Relaxed surfaces of VO7P2 (Fdd2)

Miller indices refer to the conventional cell with roughly a = 15.5 Å, b = 15.6 Å, c = 4.2 Å. A slab's termination, or an adsorbate's site, needn't be the most stable one. Unless it was free, the lattice is the bulk crystal's, which may come from another functional.

A (010) slab (14 O, 4 P and 2 V atoms), relaxed in r2SCAN:
20
Lattice="4.251 0 0 -2.1255 7.751 0 0 0 22.4423" pbc="T T F"
O 3.069 3.25 7.141
P -0.522 3.126 8.422
O 0.602 4.277 8.617
O 0.127 1.822 8.878
O 2.263 0.036 9.368
V 3.836 0.099 9.511
O 2.201 5.943 9.538
O 2.748 3.487 9.683
P 1.618 4.576 9.777
O 0.938 4.375 11.097
O -0.125 0.5 11.346
P 0.555 0.702 12.665
O -0.44 7.364 12.761
O 1.138 2.069 12.904
V 0.648 3.976 12.932
O -0.925 3.913 13.075
O 1.19 5.699 13.565
O 3.79 0.403 13.826
P 0.541 7.004 14.021
O -0.119 7.127 15.302

A (010) slab (28 O, 8 P and 4 V atoms), relaxed in r2SCAN with the first 22 atoms held:
40
Lattice="2.1255 7.751 0 -8.502 0 0 0 0 22.4423" pbc="T T F"
O -5.433 3.25 5.891
O -1.182 3.25 5.891
P -4.773 3.126 7.172
P -0.522 3.126 7.172
O -3.649 4.277 7.367
O 0.602 4.277 7.367
O -4.124 1.822 7.628
O 0.127 1.822 7.628
O -6.239 0.036 8.118
O -1.988 0.036 8.118
V -4.666 0.099 8.261
V -0.415 0.099 8.261
O -6.301 5.943 8.288
O -2.05 5.943 8.288
O -5.754 3.487 8.433
O -1.503 3.487 8.433
P -6.884 4.576 8.527
P -2.633 4.576 8.527
O -3.313 4.375 9.847
O 0.938 4.375 9.847
O -4.376 0.5 10.096
O -0.125 0.5 10.096
P -7.959 0.701 11.421
P -3.675 0.707 11.404
O -0.447 7.335 11.505
O -4.672 7.402 11.508
O -3.041 2.051 11.618
O -7.426 2.09 11.677
V -3.494 3.983 11.7
V 0.562 3.975 11.664
O -1.02 3.932 11.773
O -5.054 3.892 11.913
O 1.162 5.657 12.319
O -3.017 5.751 12.298
O -0.465 0.361 12.577
O -4.693 0.45 12.574
P -3.682 7.038 12.766
P 0.524 6.976 12.767
O -0.131 7.098 14.049
O -4.347 7.154 14.045

A (010) slab with NH3 added as an adsorbate (3 H, 1 N, 28 O, 8 P and 4 V atoms), relaxed in r2SCAN with the first 22 atoms held:
44
Lattice="2.1255 7.751 0 -8.502 0 0 0 0 22.4423" pbc="T T F"
O -5.433 3.25 5.891
O -1.182 3.25 5.891
P -4.773 3.126 7.172
P -0.522 3.126 7.172
O -3.649 4.277 7.367
O 0.602 4.277 7.367
O -4.124 1.822 7.628
O 0.127 1.822 7.628
O -6.239 0.036 8.118
O -1.988 0.036 8.118
V -4.666 0.099 8.261
V -0.415 0.099 8.261
O -6.301 5.943 8.288
O -2.05 5.943 8.288
O -5.754 3.487 8.433
O -1.503 3.487 8.433
P -6.884 4.576 8.527
P -2.633 4.576 8.527
O -3.313 4.375 9.847
O 0.938 4.375 9.847
O -4.376 0.5 10.096
O -0.125 0.5 10.096
P -7.841 0.809 11.334
P -3.652 0.776 11.371
O -7.118 2.11 11.411
O -4.654 7.408 11.499
O -0.34 7.518 11.473
O -3.134 2.173 11.567
V -3.664 4.04 11.747
V -7.331 4.082 11.734
O -5.267 4.024 11.997
O -2.908 5.801 11.989
O 1.454 5.982 12.132
O -0.353 0.66 12.54
O -4.648 0.459 12.563
O -0.167 3.922 12.563
P -3.592 6.997 12.64
P 0.715 7.176 12.682
N -2.982 3.816 13.709
H -1.962 3.865 13.674
O -4.16 6.877 13.973
O 0.064 7.217 13.98
H -3.239 2.937 14.147
H -3.313 4.594 14.28

A (010) slab (28 O, 8 P and 4 V atoms), relaxed in HSE06+D4 with the first 22 atoms held:
40
Lattice="2.1255 7.751 0 -8.502 0 0 0 0 22.4423" pbc="T T F"
O -5.433 3.25 5.891
O -1.182 3.25 5.891
P -4.773 3.126 7.172
P -0.522 3.126 7.172
O -3.649 4.277 7.367
O 0.602 4.277 7.367
O -4.124 1.822 7.628
O 0.127 1.822 7.628
O -6.239 0.036 8.118
O -1.988 0.036 8.118
V -4.666 0.099 8.261
V -0.415 0.099 8.261
O -6.301 5.943 8.288
O -2.05 5.943 8.288
O -5.754 3.487 8.433
O -1.503 3.487 8.433
P -6.884 4.576 8.527
P -2.633 4.576 8.527
O -3.313 4.375 9.847
O 0.938 4.375 9.847
O -4.376 0.5 10.096
O -0.125 0.5 10.096
P -7.947 0.703 11.409
P -3.696 0.703 11.409
O -4.689 7.373 11.497
O -0.438 7.373 11.497
O -7.376 2.07 11.648
O -3.125 2.07 11.648
V -3.61 3.972 11.671
V 0.641 3.972 11.671
O -5.164 3.913 11.814
O -0.913 3.913 11.814
O -3.07 5.699 12.283
O 1.181 5.699 12.283
O -4.711 0.394 12.562
O -0.46 0.394 12.562
P -3.709 7 12.745
P 0.542 7 12.745
O -4.366 7.116 14.025
O -0.115 7.116 14.025

A (010) slab with NH3 added as an adsorbate (3 H, 1 N, 28 O, 8 P and 4 V atoms), relaxed in HSE06+D4 with the first 22 atoms held:
44
Lattice="2.1255 7.751 0 -8.502 0 0 0 0 22.4423" pbc="T T F"
O -5.433 3.25 5.891
O -1.182 3.25 5.891
P -4.773 3.126 7.172
P -0.522 3.126 7.172
O -3.649 4.277 7.367
O 0.602 4.277 7.367
O -4.124 1.822 7.628
O 0.127 1.822 7.628
O -6.239 0.036 8.118
O -1.988 0.036 8.118
V -4.666 0.099 8.261
V -0.415 0.099 8.261
O -6.301 5.943 8.288
O -2.05 5.943 8.288
O -5.754 3.487 8.433
O -1.503 3.487 8.433
P -6.884 4.576 8.527
P -2.633 4.576 8.527
O -3.313 4.375 9.847
O 0.938 4.375 9.847
O -4.376 0.5 10.096
O -0.125 0.5 10.096
P -7.844 0.812 11.329
P -3.654 0.777 11.366
O -7.133 2.115 11.407
O -4.653 7.421 11.487
O -0.34 7.53 11.463
O -3.15 2.175 11.558
V -3.672 4.04 11.731
V -7.341 4.083 11.727
O -5.257 4.023 11.973
O -2.928 5.8 11.967
O 1.444 5.983 12.104
O -4.646 0.449 12.549
O -0.354 0.653 12.528
O -0.168 3.932 12.538
P -3.595 6.999 12.618
P 0.715 7.175 12.66
H -1.947 3.867 13.63
N -2.967 3.82 13.675
O -4.159 6.877 13.95
O 0.066 7.209 13.954
H -3.219 2.943 14.118
H -3.289 4.598 14.249
